Relaxed structures from a DFT study of the reaction Cl* + H* → HCl(g) (recombinative desorption) at an adatom and the nearest rest atom (Si-Cl and Ge-H) on otherwise clean Si(111)-2×2 with adatoms

They can include metastable forms and reference structures, such as a clean host or a free molecule. Learned potentials proposed many of the starting structures, and made any amorphous part.

A slab (ClGeH13Si98), relaxed in r2SCAN+rVV10 with the first 36 atoms held:
113
Lattice="13.3149 0 0 6.6575 11.5311 0 0 0 27.5" pbc="T T F"
H 0 0 6
H 6.657 0 6
H 3.329 1.922 6
H 9.986 1.922 6
H 6.658 3.844 6
H 13.315 3.844 6
H 3.329 5.766 6
H 9.986 5.766 6
H 6.657 7.687 6
H 13.315 7.687 6
H 9.986 9.609 6
H 16.644 9.609 6
Si 0 0 7.49
Si 6.657 0 7.49
Si 3.329 1.922 7.49
Si 9.986 1.922 7.49
Si 6.658 3.844 7.49
Si 13.315 3.844 7.49
Si 3.329 5.766 7.49
Si 9.986 5.766 7.49
Si 6.657 7.687 7.49
Si 13.315 7.687 7.49
Si 9.986 9.609 7.49
Si 16.644 9.609 7.49
Si 2.219 0 8.275
Si 8.877 0 8.275
Si 5.548 1.922 8.275
Si 12.205 1.922 8.275
Si 2.219 3.844 8.275
Si 8.877 3.844 8.275
Si 5.548 5.766 8.275
Si 12.205 5.766 8.275
Si 8.877 7.687 8.275
Si 15.534 7.687 8.275
Si 5.548 9.609 8.275
Si 12.205 9.609 8.275
Si 2.214 0.006 10.639
Si 5.545 1.922 10.585
Si 12.208 1.922 10.636
Si 8.876 3.849 10.637
Si 15.529 3.838 10.64
Si 5.555 5.767 10.639
Si 12.207 5.769 10.585
Si 8.874 7.683 10.639
Si 15.532 7.692 10.639
Si 5.55 9.606 10.585
Si 12.213 9.608 10.639
Si 15.533 11.525 10.637
Si 4.45 0.02 11.395
Si 7.735 1.922 11.386
Si 4.45 3.824 11.395
Si 11.114 3.874 11.39
Si 14.4 5.766 11.4
Si 4.451 7.709 11.399
Si 11.108 7.666 11.399
Si 7.742 9.609 11.4
Si 17.771 11.501 11.39
Si 14.419 1.922 11.458
Si 7.769 5.766 11.458
Si 14.427 9.609 11.458
Si 7.711 1.922 13.728
Si 11.131 3.906 13.733
Si 17.789 11.469 13.733
Si 4.479 0.056 13.751
Si 14.403 1.922 13.834
Si 4.479 3.787 13.751
Si 7.777 5.776 13.835
Si 14.343 5.759 13.757
Si 11.131 7.614 13.755
Si 17.788 7.761 13.756
Si 7.685 9.617 13.756
Si 14.434 9.599 13.835
Si 9.995 1.922 14.175
Si 16.64 5.771 14.18
Si 9.982 9.602 14.181
Si 3.31 1.922 14.619
Si 6.675 3.852 14.634
Si 13.333 11.523 14.634
Si 13.307 0.008 14.674
Si 13.307 3.836 14.674
Si 9.984 5.756 14.672
Si 6.659 7.684 14.661
Si 13.317 7.692 14.662
Si 16.641 9.619 14.672
Si 9.989 1.925 16.409
Si 16.628 5.782 16.456
Si 9.973 9.602 16.457
Si 3.312 1.924 17.012
Si 6.696 3.851 17.03
Si 13.355 11.526 17.031
Si 13.197 3.947 17.082
Si 10.13 5.747 17.078
Si 13.241 7.544 17.068
Si 6.584 7.833 17.067
Si 16.787 9.633 17.079
Si 19.853 11.43 17.082
Si 9.015 0.161 17.648
Si 12.008 1.923 17.646
Si 9.013 3.687 17.647
Si 15.542 3.975 17.591
Si 5.425 5.799 17.589
Si 15.587 7.613 17.58
Si 8.93 7.765 17.58
Si 12.082 9.578 17.59
Si 8.883 11.404 17.591
Ge 5.548 1.922 17.796
Si 12.2 5.763 18.189
Si 18.857 9.613 18.189
Si 16.634 5.782 18.866
Si 9.974 9.595 18.866
Si 9.994 1.924 19.051
H 5.533 1.923 19.332
Cl 9.967 1.924 21.124
